Relaxed structures: Pnma CaTiO3(001) on F-43m GaP(110)

1 cell of CaTiO3(001) on 2 of GaP(110), with [100] along [001]; the film is strained by +0.9% and −0.2% in the plane and −0.1% along its normal. The learned potential PET-MAD placed the film on the substrate, for up to three pairs of terminations. DFT then relaxed up to 6 Å on each side of the interface, with the rest of the substrate held and the rest of the film rigid, and the same atoms of each slab alone.

The interface (14 Ca, 20 Ga, 42 O, 20 P and 14 Ti atoms), relaxed in r2SCAN+rVV10:
110
Lattice="0 5.4344 0 -7.6854 0 0 0 0 50.4" pbc="T T F"
P -3.849 1.202 6.643
P -0.006 1.202 6.643
Ga -5.77 2.338 7.243
Ga -1.927 2.338 7.243
Ga -3.843 0.001 8.693
Ga -0.001 0.001 8.693
P -5.766 4.078 8.779
P -1.924 4.078 8.779
P -3.843 1.336 10.67
P -0.001 1.336 10.67
Ga -5.763 2.704 10.707
Ga -1.92 2.704 10.707
Ga -3.843 0 12.606
Ga 0 0 12.606
P -5.764 4.076 12.606
P -1.921 4.076 12.606
P -3.843 1.359 14.527
P 0 1.359 14.527
Ga -5.764 2.717 14.527
Ga -1.921 2.717 14.527
Ga -3.843 0 16.449
Ga 0 0 16.449
P -5.764 4.076 16.449
P -1.921 4.076 16.449
P -3.843 1.359 18.37
P 0 1.359 18.37
Ga -5.764 2.717 18.37
Ga -1.921 2.717 18.37
P -5.763 4.071 20.291
P -1.921 4.072 20.299
Ga -7.684 5.43 20.287
Ga -3.842 5.431 20.288
P -7.681 1.374 22.202
P -3.843 1.376 22.202
Ga -5.763 2.75 22.242
Ga -1.919 2.728 22.238
Ga -3.803 5.336 24.005
Ga -0.033 5.335 24.006
P -1.918 3.944 24.234
P -5.76 4.003 24.216
O -3.726 0.903 25.713
O -0.102 0.902 25.713
Ca -5.757 2.076 26.409
Ca -1.913 2.272 26.67
Ti -7.673 5.041 27.044
Ti -3.838 5.042 27.043
O -5.755 5.12 27.033
O -1.913 4.856 27.284
O -7.478 3.184 27.691
O -4.034 3.184 27.69
O -7.586 0.595 28.567
O -3.924 0.595 28.567
O -1.912 2.28 29.137
Ti -3.818 2.372 29.433
Ti -0.005 2.372 29.435
Ca -5.755 4.898 29.488
Ca -1.912 5.325 29.619
O -5.755 2.424 29.783
O -3.584 3.926 30.554
O -0.24 3.928 30.552
O -3.546 1.235 31.07
O -0.279 1.234 31.072
O -5.753 5.189 31.743
Ca -1.916 2.585 32.097
Ti -7.676 5.084 32.142
Ti -3.832 5.084 32.142
Ca -5.751 2.147 32.188
O -1.913 4.981 32.54
O -7.378 3.501 33.256
O -4.134 3.51 33.262
O -7.376 0.785 33.704
O -4.129 0.793 33.7
O -1.913 2.268 34.422
Ti -7.676 2.366 34.82
Ti -3.833 2.367 34.821
Ca -5.749 4.865 34.776
Ca -1.914 5.303 34.865
O -5.753 2.468 35.219
O -3.536 3.942 35.939
O -0.289 3.949 35.935
O -3.537 1.224 36.377
O -0.294 1.23 36.381
O -5.753 5.189 37.098
Ca -5.751 2.147 37.543
Ca -1.916 2.585 37.452
Ti -7.676 5.084 37.497
Ti -3.832 5.084 37.497
O -1.913 4.981 37.895
O -7.378 3.501 38.611
O -4.134 3.51 38.617
O -7.372 0.787 39.06
O -4.139 0.795 39.057
O -1.913 2.254 39.801
Ca -5.751 4.845 40.124
Ti -7.668 2.297 40.201
Ti -3.83 2.299 40.202
Ca -1.911 5.287 40.178
O -5.756 2.51 40.561
O -3.59 4.048 41.194
O -0.235 4.048 41.193
O -3.637 1.303 41.765
O -0.188 1.301 41.766
Ca -5.754 2.185 42.845
Ti -3.786 4.817 42.821
Ti -0.036 4.817 42.819
O -5.754 5.253 42.795
Ca -1.91 2.225 43.052
O -1.912 5.268 43.245
O -7.612 3.333 43.752
O -3.893 3.331 43.753

The strained slab of Pnma CaTiO3(001) alone (14 Ca, 42 O and 14 Ti atoms), relaxed in r2SCAN+rVV10:
70
Lattice="0 5.4344 0 -7.6854 0 0 0 0 32" pbc="T T F"
O -3.769 1.379 7.068
O -0.05 1.379 7.068
O -5.752 4.878 7.592
Ca -5.753 2.487 7.776
Ca -1.909 2.535 7.984
O -1.909 4.91 8.039
Ti -7.628 5.333 8.006
Ti -3.877 5.333 8.005
O -7.487 3.417 9.047
O -4.018 3.417 9.047
O -7.429 0.675 9.629
O -4.076 0.675 9.629
O -1.91 2.206 10.265
Ti -7.679 2.425 10.626
Ti -3.827 2.425 10.625
Ca -5.753 4.862 10.639
Ca -1.91 5.313 10.692
O -5.753 2.47 11.01
O -3.526 3.941 11.747
O -0.294 3.942 11.746
O -3.536 1.226 12.22
O -0.285 1.226 12.222
O -5.751 5.203 12.918
Ca -1.914 2.599 13.273
Ti -7.673 5.098 13.318
Ti -3.83 5.098 13.318
Ca -5.749 2.161 13.364
O -1.911 4.995 13.716
O -7.376 3.515 14.432
O -4.132 3.524 14.437
O -7.374 0.799 14.88
O -4.127 0.807 14.876
O -1.911 2.282 15.598
Ti -7.673 2.38 15.996
Ti -3.831 2.381 15.996
Ca -5.747 4.879 15.952
Ca -1.912 5.316 16.041
O -5.751 2.482 16.395
O -3.534 3.956 17.115
O -0.287 3.963 17.11
O -3.535 1.238 17.552
O -0.291 1.244 17.557
O -5.751 5.203 18.274
Ca -1.914 2.599 18.628
Ca -5.749 2.161 18.719
Ti -7.673 5.098 18.673
Ti -3.83 5.098 18.673
O -1.911 4.995 19.071
O -7.376 3.515 19.787
O -4.132 3.524 19.793
O -7.37 0.801 20.236
O -4.137 0.809 20.233
O -1.911 2.268 20.977
Ca -5.749 4.859 21.3
Ti -7.665 2.311 21.377
Ti -3.828 2.313 21.378
Ca -1.909 5.301 21.354
O -5.754 2.524 21.736
O -3.588 4.062 22.37
O -0.232 4.061 22.369
O -3.635 1.317 22.941
O -0.185 1.315 22.942
Ca -5.752 2.199 24.021
Ti -3.784 4.831 23.997
Ti -0.034 4.831 23.994
O -5.751 5.267 23.971
Ca -1.908 2.239 24.227
O -1.91 5.282 24.421
O -7.61 3.347 24.928
O -3.891 3.345 24.928
